Relaxed surfaces of CrSi2 (P6222)

Miller indices refer to the conventional cell with roughly a = 4.4 Å, c = 6.3 Å. A slab's termination, or an adsorbate's site, needn't be the most stable one. Unless it was free, the lattice is the bulk crystal's, which may come from another functional.

A (0001) slab (6 Cr and 12 Si atoms), relaxed in PBEsol:
18
Lattice="4.3662 0 0 -2.1831 3.7813 0 0 0 24.8048" pbc="T T F"
Si 0.036 1.288 7.09
Si 2.147 2.494 7.09
Cr 2.183 0 7.311
Si 3.303 0.64 9.242
Si -1.12 3.142 9.242
Cr 1.092 1.891 9.282
Si 1.09 0.624 11.349
Si 1.093 3.158 11.349
Cr -1.092 1.891 11.361
Cr 2.183 0 13.444
Si -0.005 1.256 13.456
Si 2.188 2.525 13.456
Cr 1.092 1.891 15.523
Si 3.281 0.601 15.563
Si -1.098 3.181 15.563
Cr -1.092 1.891 17.494
Si 1.097 0.675 17.714
Si 1.086 3.106 17.714

A (11-21) slab (15 Cr and 30 Si atoms), relaxed in PBEsol:
45
Lattice="7.5625 0 0 3.7813 6.6816 0 0 0 23.2239" pbc="T T F"
Si 3.118 2.348 7.101
Si 8.123 2.388 7.139
Si 1.449 0.111 7.349
Cr 5.659 2.378 7.306
Si 10.016 6.625 7.348
Cr 3.809 0.093 7.609
Si 4.355 4.356 7.738
Si 6.956 4.423 7.658
Cr 9.433 4.33 7.89
Si 6.927 1.606 9.152
Cr 1.886 1.656 9.244
Si 4.412 1.674 9.241
Cr 3.823 5.963 9.507
Si 6.319 5.968 9.498
Si 8.83 5.999 9.545
Si 8.147 3.649 9.829
Si 3.145 3.649 9.874
Cr 5.668 3.648 9.909
Si 0.62 0.925 11.27
Si 3.152 0.904 11.273
Cr 5.68 0.918 11.272
Si 5.056 5.255 11.612
Cr 7.571 5.255 11.612
Si 10.097 5.255 11.612
Cr 1.899 2.911 11.952
Si 4.401 2.903 11.954
Si 6.934 2.925 11.95
Cr 1.887 0.18 13.315
Si 6.926 0.18 13.35
Si 4.366 0.18 13.395
Cr 3.823 4.547 13.717
Si 6.319 4.542 13.726
Si 8.83 4.511 13.679
Cr 5.667 2.173 13.979
Si 8.194 2.155 13.982
Si 3.145 2.222 14.071
Cr 9.433 6.18 15.334
Si 4.355 6.154 15.486
Cr 7.59 3.736 15.615
Si 6.956 6.087 15.566
Cr 1.877 1.45 15.918
Si 5.231 3.717 15.875
Si 2.453 3.885 15.876
Si 4.342 1.44 16.085
Si 6.899 1.481 16.123

A (11-20) slab (30 Cr and 60 Si atoms), relaxed in PBEsol:
90
Lattice="7.5625 0 0 0 12.6298 0 0 0 25.1956" pbc="T T F"
Si 5.029 0.224 7.056
Si 2.534 12.406 7.056
Cr 0 0 7.285
Si 0.66 2.105 8.063
Si 6.903 10.525 8.063
Si 3.259 2.065 8.177
Si 4.469 4.225 8.196
Si 7.036 4.176 8.179
Si 3.093 8.404 8.196
Si 0.526 8.454 8.179
Si 4.303 10.565 8.177
Cr 5.726 2.12 8.339
Cr 1.837 10.51 8.339
Cr 1.964 4.107 8.367
Cr 5.598 8.523 8.367
Si 1.359 6.348 9.094
Si 6.203 6.281 9.094
Si 1.262 0.051 9.303
Cr 3.781 6.315 9.317
Si 6.3 12.578 9.303
Cr 3.781 0 9.37
Cr 1.923 2.078 10.449
Si 4.445 2.099 10.426
Si 6.999 2.083 10.371
Si 0.664 4.224 10.362
Si 3.181 4.183 10.405
Cr 5.706 4.194 10.416
Cr 1.857 8.436 10.416
Si 4.382 8.447 10.405
Si 6.898 8.405 10.362
Si 0.563 10.547 10.371
Si 3.118 10.531 10.426
Cr 5.639 10.552 10.449
Cr 0 6.315 11.444
Si 2.515 6.318 11.43
Si 5.047 6.312 11.43
Cr 0 0 11.55
Si 5.043 0.007 11.551
Si 2.52 12.622 11.551
Si 0.649 2.093 12.611
Si 3.184 2.105 12.617
Cr 5.693 2.105 12.612
Cr 1.912 4.21 12.583
Si 4.43 4.221 12.585
Si 6.966 4.21 12.579
Si 0.597 8.42 12.579
Si 3.132 8.408 12.585
Cr 5.651 8.419 12.583
Cr 1.87 10.525 12.612
Si 4.378 10.525 12.617
Si 6.914 10.536 12.611
Si 1.261 6.308 13.645
Cr 3.781 6.315 13.646
Si 6.301 6.322 13.645
Si 1.266 0.003 13.766
Cr 3.781 0 13.751
Si 6.297 12.627 13.766
Cr 5.705 4.237 14.746
Cr 1.858 8.393 14.746
Cr 1.924 2.121 14.78
Si 4.446 2.09 14.833
Si 6.962 2.132 14.791
Si 0.663 4.216 14.77
Si 3.218 4.232 14.825
Si 4.345 8.398 14.825
Si 6.899 8.414 14.77
Si 0.601 10.498 14.791
Si 3.117 10.539 14.833
Cr 5.638 10.509 14.78
Cr 0 6.315 15.826
Cr 0 0 15.878
Si 5.044 6.264 15.893
Si 2.519 6.366 15.893
Si 2.422 0.033 16.101
Si 5.141 12.596 16.101
Cr 5.746 2.208 16.829
Cr 1.817 10.422 16.829
Cr 1.945 4.195 16.857
Cr 5.618 8.435 16.857
Si 0.688 2.089 16.999
Si 3.255 2.139 17.016
Si 7.041 4.25 17.019
Si 0.522 8.38 17.019
Si 4.307 10.491 17.016
Si 6.874 10.54 16.999
Si 4.441 4.21 17.132
Si 3.121 8.42 17.132
Cr 3.781 6.315 17.911
Si 1.247 6.091 18.139
Si 6.315 6.539 18.139

A (10-11) slab (24 Cr and 48 Si atoms), relaxed in PBEsol with the first 28 atoms held:
72
Lattice="7.6774 0 0 -2.4831 8.372 0 0 0 27.2581" pbc="T T F"
Cr 3.953 2.311 11.466
Si 6.306 3.007 11.466
Cr 2.711 6.497 11.466
Si 5.064 7.193 11.466
Cr 1.6 0.475 12.007
Cr 0.359 4.661 12.007
Si 3.953 0.032 12.548
Cr 6.305 0.731 12.548
Si 2.711 4.218 12.548
Cr 5.063 4.917 12.548
Si 0.36 2.384 13.087
Si -0.882 6.57 13.087
Si 2.711 1.944 13.628
Si 5.062 2.642 13.63
Si 1.47 6.13 13.628
Si 3.821 6.828 13.63
Si 0.358 0.106 14.171
Si -0.884 4.292 14.171
Si 5.064 0.362 14.71
Cr 1.47 3.852 14.71
Si 3.823 4.548 14.71
Cr 0.228 8.038 14.71
Cr 6.795 2.015 15.251
Cr 5.553 6.201 15.251
Si 1.47 1.573 15.793
Cr 3.822 2.272 15.792
Si 0.228 5.759 15.793
Cr 2.58 6.458 15.792
Si 5.26 7.297 7.15
Si -0.139 7.984 7.196
Si 4.268 1.143 7.667
Si 2.97 5.344 7.709
Si 1.085 1.6 8.1
Si -0.129 5.652 8.165
Cr 6.536 0.776 8.328
Cr 5.274 5.067 8.327
Cr 2.938 3.121 8.8
Cr 1.609 7.269 8.751
Si 5.301 2.732 9.127
Si 3.987 6.905 9.245
Cr -0.097 3.394 9.369
Cr -1.314 7.582 9.397
Si 2.867 0.885 9.74
Si 1.623 5.021 9.739
Si 5.217 0.456 10.348
Si -0.087 1.122 10.394
Si 3.986 4.615 10.36
Si -1.337 5.323 10.41
Si 1.634 2.76 10.913
Si 0.399 6.942 10.919
Si 5.519 3.922 16.344
Si 4.279 8.082 16.336
Si 0.176 3.485 16.858
Si 2.522 4.227 16.909
Si -1.059 7.682 16.856
Si 1.308 8.357 16.905
Si 5.52 1.664 17.495
Si 4.286 5.818 17.533
Cr 0.163 1.186 17.858
Cr -1.051 5.394 17.896
Si 2.511 1.915 17.993
Si 1.228 6.078 18.166
Cr 4.257 3.502 18.449
Cr 3.06 7.703 18.506
Cr 1.236 3.759 18.929
Cr -0.024 8.051 18.944
Si 5.419 7.292 19.094
Si 6.614 3.237 19.151
Si 4.196 1.186 19.563
Si 3.002 5.29 19.553
Si 6.626 0.855 20.059
Si 1.224 1.569 20.104
